Relaxed structures: amorphous SiO2/HfO2 with an oxide layer of 75% Nb and 25% Sm

Each slab has the added oxide between SiO2 below and HfO2 above. Learned potentials melted, quenched and relaxed it. DFT then relaxed only its middle, for up to 12 steps.

A slab (Hf24Nb6O114Si24Sm2), relaxed in r2SCAN:
170
Lattice="10.5 0 0 0 10.5 0 0 0 30" pbc="T T F"
O 2.996 5.014 5.186
O 5.246 6.572 5.527
O 5.366 3.873 5.587
Si 4.455 5.193 5.889
O 7.318 8.254 6.121
O 0.257 4.085 6.15
O 7.016 1.911 6.326
Si 1.819 4.564 6.253
O 10.146 8.079 6.475
Si 5.887 7.631 6.611
O 3.101 0.407 6.707
Si 5.922 2.995 6.847
O 2.465 3.141 6.775
O 1.563 6.036 6.917
O 4.772 8.794 6.864
Si 8.675 8.676 6.959
O 8.685 10.321 7.008
O 2.119 8.527 7.293
Si 8.118 1.306 7.359
Si 0.922 7.451 7.356
Si 3.418 9.474 7.44
Si 3.167 1.871 7.455
O 9.255 2.443 7.471
O 4.248 5.209 7.547
O 4.739 2.2 7.603
Si 10.026 3.853 7.604
O 6.521 4.073 7.938
O 9.201 5.213 8.004
O 6.17 6.789 7.985
O 8.483 7.932 8.385
Si 5.619 5.339 8.457
O 7.323 1.287 8.774
O 0.644 3.569 8.758
O 0.328 7.123 8.849
O 2.486 1.594 8.91
Si 9.276 6.598 8.903
O 3.622 9.763 9.043
Si 1.407 2.494 9.775
O 6.135 9.789 9.828
O 5.436 5.319 10.03
Si 7.009 0.61 10.179
Si 4.646 9.392 10.21
O 8.696 6.258 10.362
O 4.493 7.768 10.414
O 0.552 1.441 10.664
O 8.309 0.037 10.91
O 2.014 3.506 10.895
O 1.119 9.406 10.956
O 6.221 1.686 11.097
Si 5.194 6.458 11.159
Sm 2.12 7.549 11.382
O 0.854 5.831 11.568
O 4.254 10.131 11.564
Si 0.845 0.247 11.768
O 6.593 6.842 11.841
Si 8.23 6.751 11.843
Si 1.156 4.345 12.008
O 3.976 5.993 12.081
O 8.849 8.208 12.143
O 7.767 3.431 12.295
Si 8.644 9.805 12.318
Si 6.374 2.655 12.388
O 10.304 3.609 12.495
O 5.152 3.69 12.537
O 10.027 0.026 12.744
O 2.153 0.602 12.756
Si 3.392 10.034 12.946
O 8.708 5.721 12.991
Si 8.934 4.115 13.181
O 2.862 8.569 13.19
O 2.114 4.338 13.347
O 7.318 9.939 13.28
Nb 3.902 4.637 13.646
O 6.379 1.804 13.757
O 4.589 10.421 14.095
Si 6.249 0.267 14.17
O 8.898 3.684 14.743
O 4.045 6.146 14.687
O 4.043 3.473 15.154
O 6.259 7.157 15.334
O 9.482 0.352 15.642
O 6.53 0.085 15.75
O 3.188 8.304 16.418
Nb 4.317 6.873 16.453
O 8.537 5.571 16.625
Sm 4.241 10.341 16.625
Nb 8.996 3.581 16.681
Nb 8.307 0.074 16.836
Nb 7.334 7.007 16.77
O 8.344 8.651 16.867
O 0.08 2.753 16.955
Nb 3.699 3.361 17.037
O 3.274 5.319 17.027
O 7.943 2.151 17.135
O 2.514 1.978 17.239
O 5.143 2.109 17.221
O 5.83 5.711 17.312
O 5.572 8.551 17.267
O 9.648 0.093 18.568
Hf 0.801 1.88 18.749
O 9.472 4.204 18.699
O 1.731 0.036 18.794
O 6.995 0.179 18.793
O 4.479 0.065 18.908
O 1.625 3.807 18.933
O 4.368 3.769 18.949
O 1.738 7.209 18.924
O 7.077 7.168 18.901
O 9.781 7.235 18.979
O 6.87 3.706 19.057
O 4.494 7.156 19.052
Hf 5.849 1.945 19.186
Hf 5.825 5.446 19.344
Hf 0.553 5.529 19.295
Hf 0.603 8.886 19.259
Hf 5.816 8.893 19.271
Hf 8.483 0.246 20.346
Hf 3.152 0.169 20.44
Hf 8.437 3.703 20.395
O 2.082 1.903 20.461
O 9.896 1.984 20.508
Hf 3.059 3.713 20.497
Hf 3.134 7.188 20.489
Hf 8.448 7.214 20.465
O 7.368 8.975 20.646
O 7.357 1.899 20.661
O 7.34 5.491 20.748
O 2.028 8.95 20.734
O 4.602 1.926 20.842
O 2.003 5.47 20.769
O 4.532 5.402 20.946
O 9.867 5.43 20.924
O 4.572 8.954 20.924
O 9.886 9.061 20.866
O 3.462 0.218 22.565
O 8.713 0.218 22.554
O 3.464 3.696 22.563
O 8.714 3.695 22.555
O 3.476 7.206 22.56
O 8.727 7.207 22.55
O 6.002 7.206 22.748
O 0.743 0.209 22.761
O 5.991 0.208 22.76
O 0.744 3.702 22.761
O 5.992 3.702 22.759
O 0.754 7.205 22.751
Hf 10.127 1.954 23.044
Hf 4.888 5.455 23.042
Hf 10.14 5.453 23.037
Hf 4.887 8.956 23.044
Hf 10.14 8.955 23.036
Hf 4.875 1.956 23.051
Hf 7.47 0.207 24.143
Hf 7.47 3.701 24.143
Hf 2.225 7.204 24.144
Hf 7.477 7.205 24.136
Hf 2.217 0.206 24.151
Hf 2.219 3.701 24.15
O 3.513 1.957 24.532
O 8.764 1.956 24.523
O 3.521 5.454 24.514
O 8.772 5.454 24.506
O 3.521 8.957 24.516
O 8.772 8.958 24.505
O 1.069 1.954 24.574
O 6.322 1.956 24.572
O 1.08 5.458 24.568
O 6.332 5.459 24.564
O 1.079 8.952 24.567
O 6.333 8.953 24.566

A slab (Hf24Nb6O114Si24Sm2), relaxed in r2SCAN:
170
Lattice="10.5 0 0 0 10.5 0 0 0 30" pbc="T T F"
O 10.183 8.895 5.302
O 0.717 1.18 5.526
O 9.416 6.224 5.574
O 10.373 3.712 5.651
O 7.665 4.291 5.923
O 4.187 0.811 6.02
Si 0.645 10.102 5.997
O 5.076 3.48 6.065
Si 9.2 7.764 6.068
O 7.568 8.087 6.122
O 2.51 2.918 6.202
Si 9.216 4.729 6.227
O 2.205 9.547 6.153
Si 0.905 2.618 6.328
O 4.89 8.663 6.475
Si 3.995 2.358 6.594
O 5.842 6.102 6.633
Si 6.223 4.49 6.671
Si 3.746 9.859 6.694
Si 6.169 7.696 6.931
O 10.27 10.38 7.331
O 9.73 7.758 7.603
O 0.59 2.769 7.948
O 9.373 4.705 7.857
O 4.166 2.169 8.214
O 6.368 3.982 8.199
Si 9.988 9.17 8.345
O 3.679 10.112 8.314
O 6.127 0.39 8.496
O 6.428 7.874 8.555
Si 10.389 3.931 8.87
Si 4.596 0.791 8.977
O 0.977 9.071 8.965
O 8.571 9.499 9.022
O 1.07 4.95 9.282
Si 7.46 0.128 9.431
O 8.376 1.46 9.378
O 2.725 7.09 9.594
Si 6.164 4.212 9.768
O 6.737 5.675 10.022
Si 6.598 7.254 10.004
O 9.696 3.482 10.245
Si 1.73 8.282 10.185
O 4.635 4.081 10.277
Si 1.767 5.94 10.315
O 4.527 1.057 10.553
Si 8.485 2.482 10.61
O 7.059 3.23 10.693
O 7.932 7.72 10.788
O 0.766 7.125 10.909
O 5.311 7.68 10.897
O 6.835 10.454 10.951
O 2.419 9.216 11.325
O 2.515 5.076 11.453
Si 3.98 4.427 11.725
Si 5.543 0.595 11.755
O 8.804 1.699 11.969
Si 8.174 7.402 12.343
O 4.966 5.522 12.415
Si 5.191 7.102 12.409
O 8.862 5.893 12.504
O 4.689 9.987 12.559
Si 3.292 9.2 12.711
O 3.928 3.279 12.821
O 5.924 1.668 12.888
O 6.655 7.369 13.115
O 3.856 7.714 13.089
O 8.967 8.481 13.159
Si 9.246 1.588 13.507
O 0.138 0.792 13.607
O 9.276 3.18 13.997
O 2.471 9.782 13.975
Nb 9.451 5.072 14.086
Nb 5.153 2.816 14.356
O 8.206 0.729 14.461
O 0.673 5.374 14.453
O 6.201 4.392 14.697
Nb 1.044 10.419 15.095
Sm 8.154 8.639 15.173
O 8.402 6.092 15.265
O 3.728 3.185 15.4
O 10.267 9.211 15.429
O 6.151 1.765 15.661
O 0.996 1.633 15.865
Sm 2.513 5.077 15.874
O 3.17 7.298 15.916
Si 7.636 1.18 15.977
O 6.256 7.428 16.144
Nb 6.553 5.481 16.227
O 8.658 2.26 16.556
O 7.716 10.28 16.817
Nb 4.497 8.028 16.909
O 4.777 5.303 17.021
O 4.489 9.83 17.015
O 1.411 9.909 17.19
Hf 10.487 2.49 17.341
O 1.048 4.264 17.317
O 7.643 4.639 17.341
O 9.625 0.914 18.745
O 1.317 1.764 18.692
O 3.854 7.948 18.663
O 6.356 8.797 18.83
O 9.755 8.943 18.814
Nb 0.889 10.205 18.875
O 6.317 0.845 18.98
O 9.68 3.584 18.964
O 2.641 5.858 18.982
O 6.374 6.175 18.997
Hf 4.57 4.987 19.113
O 9.761 6.086 19.111
Hf 8 10.037 19.059
Hf 4.716 10.031 19.22
O 2.808 0.042 19.422
O 6.124 3.707 19.445
Hf 0.909 4.85 19.365
Hf 7.973 4.797 19.441
O 3.505 3.367 19.498
O 1.244 8.598 20.154
Hf 2.599 1.901 20.412
Hf 9.862 7.582 20.431
Hf 6.43 2.086 20.541
Hf 9.831 2.168 20.511
Hf 2.874 7.408 20.454
Hf 6.342 7.53 20.494
O 8.079 8.636 20.64
O 1.028 3.385 20.757
O 4.602 8.71 20.829
O 8.085 0.784 20.868
O 4.583 1.078 20.902
O 8.121 3.319 20.854
O 4.535 6.044 20.897
O 0.83 0.734 20.979
O 8.007 6.122 20.994
O 1.061 6.205 20.978
O 2.783 2.005 22.614
O 6.282 2.003 22.614
O 9.789 2.007 22.616
O 2.781 7.255 22.612
O 6.286 7.251 22.61
O 9.793 7.257 22.613
O 2.779 4.727 22.811
O 6.282 4.725 22.807
O 9.783 4.728 22.807
O 2.784 9.978 22.814
O 6.283 9.975 22.808
O 9.785 9.978 22.812
Hf 1.034 0.593 23.1
Hf 4.532 0.591 23.099
Hf 8.032 0.59 23.099
Hf 1.032 5.844 23.096
Hf 4.53 5.84 23.093
Hf 8.031 5.84 23.095
Hf 2.779 3.255 24.199
Hf 6.279 3.253 24.199
Hf 9.782 3.257 24.2
Hf 2.783 8.503 24.199
Hf 6.283 8.501 24.197
Hf 9.786 8.506 24.201
O 1.032 1.963 24.572
O 4.531 1.958 24.572
O 8.028 1.958 24.57
O 1.028 4.405 24.626
O 4.531 4.399 24.62
O 8.031 4.401 24.622
O 1.033 7.211 24.573
O 4.534 7.206 24.566
O 8.033 7.208 24.566
O 4.535 9.648 24.624
O 8.031 9.65 24.625
O 1.035 9.653 24.629

A slab (Hf24Nb6O114Si24Sm2), relaxed in r2SCAN:
170
Lattice="10.5 0 0 0 10.5 0 0 0 30" pbc="T T F"
O 1.71 0.561 5.326
O 2.025 3.406 5.454
O 2.77 6.049 5.716
O 9.518 6.581 5.706
O 8.828 3.955 5.765
O 4.935 7.755 5.829
O 2.35 8.626 5.834
O 10.242 9.147 5.8
Si 1.447 2 6.047
O 10.325 1.927 6.17
Si 1.227 9.735 6.169
O 7.623 1.511 6.274
Si 3.375 7.465 6.284
Si 2.111 4.739 6.43
O 7.717 8.217 6.38
Si 8.882 2.516 6.542
Si 9.522 5.212 6.548
Si 9.323 7.994 6.488
Si 6.15 8.318 6.8
O 0.576 4.932 6.928
O 5.924 9.937 6.893
Si 6.875 0.625 7.441
O 2.175 1.933 7.504
O 3.033 4.495 7.725
O 1.116 10.161 7.759
O 8.635 5.38 7.916
O 3.365 7.484 7.91
O 9.944 7.774 7.994
O 8.842 2.826 8.139
O 5.944 7.46 8.18
O 8.086 10.448 8.286
O 5.98 1.523 8.433
Si 1.67 0.915 8.656
Si 8.258 4.146 8.891
Si 4.543 7.228 8.999
O 6.67 3.954 9.114
Si 3.341 4.4 9.291
Si 5.781 2.686 9.523
O 4.255 3.11 9.507
O 2.888 0.294 9.553
Si 9.77 7.933 9.637
O 0.765 1.772 9.682
O 4.213 5.763 9.704
Si 8.223 10.39 9.898
O 4.472 8.41 10.056
O 9.522 9.478 10.104
O 2.105 4.038 10.288
O 9.054 4.3 10.287
O 8.407 7.233 10.262
O 6.733 9.888 10.313
O 0.653 7.494 10.356
O 8.434 1.213 10.797
Si 1.427 2.657 10.902
O 6.106 2.308 11.05
Si 5.468 9.226 11.025
Si 2.913 0.156 11.183
Si 7.497 7.06 11.631
O 2.459 1.651 11.685
O 6.752 5.665 11.675
Si 1.533 7.89 11.713
O 1.904 9.495 11.659
O 4.448 10.297 11.715
Si 9.421 4 11.836
Si 7.425 1.891 11.889
O 0.269 3.102 11.901
O 2.837 7.011 11.914
O 6.154 8.066 11.922
O 8.225 3.14 12.524
Sm 4.697 5.993 12.515
O 9.773 5.327 12.66
O 8.413 7.505 12.892
O 6.901 0.897 13.036
O 0.527 7.679 12.978
Si 9.769 6.774 13.392
O 4.255 4.275 13.961
Nb 5.819 0.318 14.518
O 5.744 8.975 14.613
O 5.602 6.423 14.653
O 4.218 1.047 14.87
O 9.714 6.606 14.991
Nb 4.857 4.887 15.561
O 3.073 5.964 15.733
O 6.212 3.55 15.918
O 6.872 0.745 15.953
Nb 6.016 7.814 16.213
O 1.385 3.723 16.641
O 7.849 7.95 16.628
Sm 3.075 1.738 16.826
Nb 9.357 6.726 16.87
O 8.663 2.337 16.968
O 0.966 0.83 17.14
O 8.553 5.175 17.145
O 5.448 6.205 17.11
O 0.82 6.56 17.138
Nb 6.808 2.304 17.197
Nb 2.22 5.362 17.198
O 3.973 4.112 17.311
O 5.145 8.982 17.254
Hf 0.021 2.528 17.604
O 5.093 1.499 17.742
O 3.17 10.382 18.474
O 6.709 3.756 18.731
O 2.061 2.301 18.893
O 3.141 6.073 18.876
O 9.498 6.795 18.872
O 7.092 1.212 18.991
Hf 5.033 5.152 19.038
O 10.135 9.306 19.043
Hf 5.089 10.271 19.042
O 10.125 3.964 19.054
Hf 1.307 0.049 19.162
O 6.7 6.293 19.245
O 6.863 9.183 19.2
O 10.021 1.351 19.263
Hf 8.394 5.066 19.372
Hf 8.496 10.283 19.649
O 4.712 3.556 20.321
O 4.688 8.653 20.323
O 1.669 8.764 20.252
Hf 10.236 7.713 20.547
Hf 6.569 2.416 20.567
Hf 3.05 7.351 20.593
Hf 6.637 7.723 20.627
Hf 2.897 2.58 20.671
O 4.992 0.983 20.837
Hf 10.176 2.735 20.754
O 8.274 3.601 20.826
O 1.448 0.982 21.04
O 4.853 6.194 20.987
O 8.491 8.792 21.018
O 8.471 6.252 21.078
O 1.288 6.408 21.09
O 8.294 1.068 21.172
O 1.4 3.666 21.15
O 3.118 2.153 22.721
O 6.619 2.16 22.726
O 10.112 2.157 22.715
O 3.127 7.402 22.716
O 6.633 7.408 22.72
O 10.117 7.403 22.711
O 3.123 4.874 22.917
O 6.622 4.881 22.923
O 10.122 4.875 22.913
O 3.125 10.126 22.908
O 6.623 10.13 22.916
O 10.12 10.129 22.905
Hf 1.371 0.742 23.194
Hf 4.873 0.745 23.207
Hf 8.371 0.749 23.2
Hf 1.372 5.988 23.198
Hf 4.873 5.992 23.205
Hf 8.375 5.996 23.202
Hf 3.119 3.403 24.308
Hf 6.62 3.41 24.313
Hf 10.119 3.404 24.305
Hf 3.125 8.655 24.299
Hf 6.628 8.658 24.305
Hf 10.123 8.657 24.295
O 1.364 2.107 24.669
O 4.866 2.111 24.682
O 8.371 2.115 24.678
O 1.37 4.551 24.732
O 4.867 4.554 24.737
O 8.373 4.558 24.733
O 1.373 7.36 24.664
O 4.878 7.361 24.675
O 8.383 7.364 24.677
O 1.374 9.802 24.719
O 4.873 9.802 24.729
O 8.376 9.808 24.727

A slab (Hf24Nb6O114Si24Sm2), relaxed in r2SCAN:
170
Lattice="10.5 0 0 0 10.5 0 0 0 30" pbc="T T F"
O 8.546 9.016 5.327
O 9.991 1.163 5.524
O 8.214 6.169 5.556
O 1.482 3.083 5.952
O 9.409 3.753 5.969
Si 7.879 7.685 6.09
Si 9.007 10.452 6.078
O 6.736 4.058 6.152
O 2.165 5.665 6.236
O 6.249 7.796 6.245
O 7.59 0.715 6.295
Si 10.462 2.546 6.313
Si 8.198 4.75 6.399
O 3.49 7.952 6.539
O 4.088 3.887 6.573
Si 2.477 4.132 6.72
O 5.176 10.099 6.761
Si 4.969 8.501 6.984
Si 2.273 7.023 7.134
Si 5.566 3.624 7.201
O 0.841 7.789 7.183
Si 6.334 0.602 7.314
O 9.816 9.944 7.403
O 5.664 2.043 7.514
O 8.616 7.689 7.528
O 10.492 2.224 7.895
Si 10.016 8.405 7.904
O 8.33 4.993 8.016
O 2.137 4.033 8.305
O 5.89 4.426 8.6
O 4.992 8.235 8.572
O 6.987 0.029 8.678
O 2.608 6.528 8.659
Si 7.31 4.896 9.28
Si 0.056 1.519 9.368
Si 2.119 5.191 9.443
O 10.425 8.246 9.404
O 1.142 0.314 9.547
O 9.133 0.893 9.752
O 3.234 9.439 9.89
Si 7.846 10.495 9.997
O 7.326 6.384 10.055
Si 4.391 8.343 10.09
O 0.844 5.878 10.199
O 8.155 8.931 10.188
O 0.373 2.63 10.503
O 7.605 3.843 10.492
O 3.011 4.673 10.678
Si 0.379 7.368 10.653
Si 1.955 9.99 10.684
O 3.789 7.076 10.91
Si 8.096 7.518 10.968
O 6.943 0.671 11.114
O 5.454 8.862 11.207
O 1.228 8.602 11.397
O 9.548 6.998 11.455
Si 3.355 5.798 11.804
O 2.267 0.334 12
Si 0.062 2.478 12.118
Si 7.787 3.733 12.131
O 4.656 1.504 12.387
O 9.361 3.55 12.421
O 7.572 8.012 12.42
Si 6.21 1.097 12.464
O 10.134 1.009 12.601
O 4.606 5.18 12.595
Si 6.122 8.667 12.68
O 6.994 2.484 12.847
O 1.499 2.886 12.841
O 7.22 5.151 12.765
O 2.12 6.139 12.823
O 6.241 10.161 13.346
Nb 3.048 1.9 13.387
Si 5.862 5.756 13.441
O 5.545 7.39 13.552
Sm 0.794 9.958 13.645
O 0.019 7.818 14.307
O 2.475 0.684 14.546
O 10.454 4.858 14.519
O 3.887 3.062 14.644
Nb 1.214 6.36 14.56
O 5.752 5.108 14.908
O 2.637 7.738 15.076
O 9.95 0.067 15.462
O 2.495 5.173 15.516
O 8.275 2.904 15.708
Nb 4.182 4.568 15.841
O 8.241 5.88 15.982
Nb 9.424 4.498 16.051
Sm 9.027 8.047 16.155
O 4.965 9.402 16.287
Nb 8.978 1.263 16.465
O 0.35 6.374 16.482
O 0.01 2.699 16.641
Nb 3.499 8.316 16.631
O 7.771 10.079 16.578
O 4.551 6.413 16.835
O 2.161 9.617 16.965
O 4.521 3.746 17.486
Hf 6.213 9.889 17.897
O 7.505 1.52 18.091
O 9.721 4.661 18.096
O 7.414 7.883 18.062
O 9.929 0.842 18.194
O 10.1 8.243 18.191
O 2.353 7.595 18.279
O 4.974 0.948 18.396
O 1.824 4.536 18.356
O 6.929 4.614 18.402
Hf 5.923 6.46 18.401
O 1.943 1.207 18.548
Hf 0.692 6.31 18.515
O 4.909 8.322 18.496
Hf 0.891 9.881 18.519
Hf 0.663 2.823 18.575
Hf 5.917 2.768 18.648
Hf 8.431 4.65 19.809
O 4.461 6.111 19.769
Hf 8.591 8.148 19.81
Hf 3.469 1.005 19.9
Hf 8.569 1.023 19.869
O 9.63 2.847 19.903
Hf 3.131 4.539 19.912
O 9.67 6.36 19.934
O 7.179 9.879 19.906
O 4.423 2.898 20.025
Hf 3.464 8.061 19.96
O 1.901 9.632 20.199
O 9.713 9.846 20.166
O 7.122 2.808 20.33
O 1.887 6.273 20.346
O 7.142 6.422 20.267
O 1.849 2.924 20.373
O 4.346 9.829 20.399
O 2.991 1.075 21.959
O 8.243 1.077 21.968
O 2.99 4.579 21.961
O 8.24 4.58 21.968
O 2.992 8.077 21.959
O 8.243 8.076 21.966
O 0.464 1.082 22.159
O 5.716 1.084 22.158
O 0.462 4.581 22.156
O 5.715 4.583 22.159
O 0.465 8.081 22.158
O 5.716 8.083 22.16
Hf 1.578 2.833 22.443
Hf 1.579 6.332 22.444
Hf 1.58 9.831 22.444
Hf 6.83 2.833 22.45
Hf 6.83 6.332 22.452
Hf 6.831 9.833 22.451
Hf 4.243 1.081 23.544
Hf 4.243 4.581 23.545
Hf 9.495 4.581 23.55
Hf 4.243 8.082 23.546
Hf 9.495 8.081 23.55
Hf 9.495 1.081 23.551
O 2.948 2.83 23.914
O 8.2 2.833 23.923
O 2.95 6.333 23.915
O 8.2 6.333 23.926
O 2.95 9.829 23.917
O 8.201 9.829 23.925
O 0.141 2.833 23.972
O 5.389 2.832 23.972
O 0.143 6.33 23.97
O 5.39 6.331 23.973
O 0.142 9.833 23.971
O 5.39 9.834 23.972

A slab (Hf24Nb6O114Si24Sm2), relaxed in r2SCAN:
170
Lattice="10.5 0 0 0 10.5 0 0 0 30" pbc="T T F"
O 1.194 2.421 5.38
O 9.444 0.815 5.739
O 3.773 2.955 5.805
O 1.853 4.984 5.763
O 1.628 7.661 5.858
O 5.391 8.342 6.014
O 7.312 9.922 6.038
Si 2.246 3.444 6.098
O 3.962 6.274 6.084
O 5.031 0.62 6.154
Si 0.433 1.247 6.202
O 1.341 10.381 6.159
O 9.752 8.802 6.328
Si 2.404 6.354 6.453
O 6.418 5.698 6.585
Si 0.856 8.887 6.596
Si 5.823 9.786 6.627
Si 8.786 10.09 6.591
Si 4.861 2.137 6.712
O 6.269 3.005 6.724
Si 5.295 6.881 6.727
Si 6.443 4.4 7.577
O 0.125 1.775 7.705
O 2.088 3.343 7.697
O 2.34 6.485 8.082
O 1.108 8.76 8.194
O 8.699 10.322 8.207
O 4.353 1.982 8.263
O 5.27 7.155 8.329
O 5.719 9.681 8.256
O 5.158 4.375 8.572
O 7.704 4.504 8.608
Si 0.986 2.712 8.685
Si 1.553 7.498 9.095
Si 5.941 8.342 9.185
O 0.121 3.906 9.332
Si 4.5 3.135 9.4
O 0.245 6.685 9.55
O 7.5 8.39 9.507
O 1.591 1.636 9.748
Si 8.155 9.885 9.663
O 7.24 0.567 10.31
O 3.231 3.674 10.284
Si 7.803 4.587 10.251
Si 0.143 5.243 10.261
O 2.518 7.987 10.28
O 5.387 2.442 10.533
O 5.094 8.516 10.52
O 6.619 5.598 10.674
O 9.251 9.544 10.774
O 9.162 5.225 10.884
O 3.457 10.481 10.857
Si 2.064 0.776 11.026
O 7.779 3.117 10.992
Si 3.628 8.855 11.087
Si 6.732 1.846 11.167
O 1.429 5.234 11.259
O 1.109 10.029 11.432
Si 2.955 4.713 11.511
O 4.158 5.771 11.505
Si 5.718 5.725 12.026
Si 10.095 10.152 11.962
O 9.862 1.282 12.142
O 1.948 1.798 12.303
O 6.026 7.135 12.742
O 3.689 8.458 12.656
O 6.525 1.616 12.75
Si 0.506 2.02 13.032
O 6.08 4.518 12.971
O 0.101 3.601 13.125
O 2.839 4.272 13.104
O 9.883 9.538 13.43
O 5.903 9.627 13.425
Si 5.099 8.223 13.48
Sm 7.639 3.383 13.933
Nb 1.385 4.499 14.279
Nb 5.657 0.691 14.531
O 0.54 1.486 14.564
O 8.255 1.154 14.656
O 1.181 6.23 14.739
O 3.849 0.118 14.998
O 4.819 7.745 14.998
Nb 9.58 0.041 15.074
O 5.803 2.555 15.173
O 9.678 4.055 15.59
O 1.497 8.99 15.621
O 1.79 3.594 15.828
O 7.119 4.693 15.785
O 6.375 0.01 15.998
O 8.871 9.186 16.071
Nb 3.065 9.587 16.421
O 9.521 6.638 16.577
Hf 1.071 7.17 16.607
Nb 0.162 2.735 16.745
O 10.145 0.991 16.825
O 4.492 5.209 16.878
Hf 5.126 7.134 16.907
Nb 8.433 5.109 16.974
Hf 5.455 3.434 17.058
O 2.998 7.508 17.07
O 4.31 1.61 17.172
O 4.735 9.157 17.369
O 7.112 7.061 17.486
O 9.278 3.507 17.907
Hf 8.82 8.29 17.874
O 0.389 8.519 17.927
Hf 5.815 0.337 17.996
O 2.282 10.409 17.981
O 6.774 2.168 18.063
O 1.315 2.74 18.315
O 7.037 4.63 18.307
O 1.086 5.914 18.302
O 7.438 9.724 18.455
Hf 3.242 1.674 18.925
O 4.188 3.439 18.883
Sm 3.226 5.414 18.979
O 5.007 6.733 19.052
O 8.904 6.585 19.191
O 4.582 0.463 19.537
Hf 1.065 9.561 19.602
Hf 7.787 3.008 19.682
O 9.64 9.287 19.744
Hf 6.809 6.346 19.752
O 9.345 1.573 19.903
Hf 0.138 6.042 20.129
Hf 0.362 2.774 20.199
O 9.539 4.288 20.293
O 1.681 1.042 20.415
Hf 7.971 10.055 20.351
O 1.494 7.867 20.476
O 6.998 1.266 20.608
O 1.613 4.588 20.58
O 7.165 8.174 20.633
O 6.897 4.571 20.688
O 0.323 2.84 22.281
O 5.573 2.839 22.283
O 0.322 6.342 22.28
O 5.572 6.342 22.282
O 0.322 9.842 22.28
O 5.572 9.839 22.28
O 2.851 2.833 22.477
O 8.101 2.834 22.478
O 2.851 6.332 22.477
O 8.101 6.332 22.479
O 2.85 9.833 22.477
O 8.1 9.833 22.477
Hf 1.737 1.083 22.766
Hf 6.987 1.082 22.765
Hf 1.738 4.583 22.765
Hf 6.988 4.584 22.767
Hf 1.738 8.083 22.763
Hf 6.988 8.083 22.765
Hf 4.323 2.832 23.867
Hf 9.574 2.833 23.867
Hf 4.323 6.332 23.866
Hf 9.574 6.333 23.865
Hf 4.324 9.831 23.865
Hf 9.574 9.833 23.866
O 0.369 1.088 24.239
O 5.619 1.085 24.238
O 0.369 4.588 24.236
O 5.618 4.587 24.238
O 0.369 8.088 24.236
O 5.619 8.087 24.238
O 3.179 1.082 24.291
O 8.429 1.083 24.29
O 3.178 4.582 24.292
O 8.428 4.583 24.294
O 3.178 8.081 24.29
O 8.429 8.083 24.291
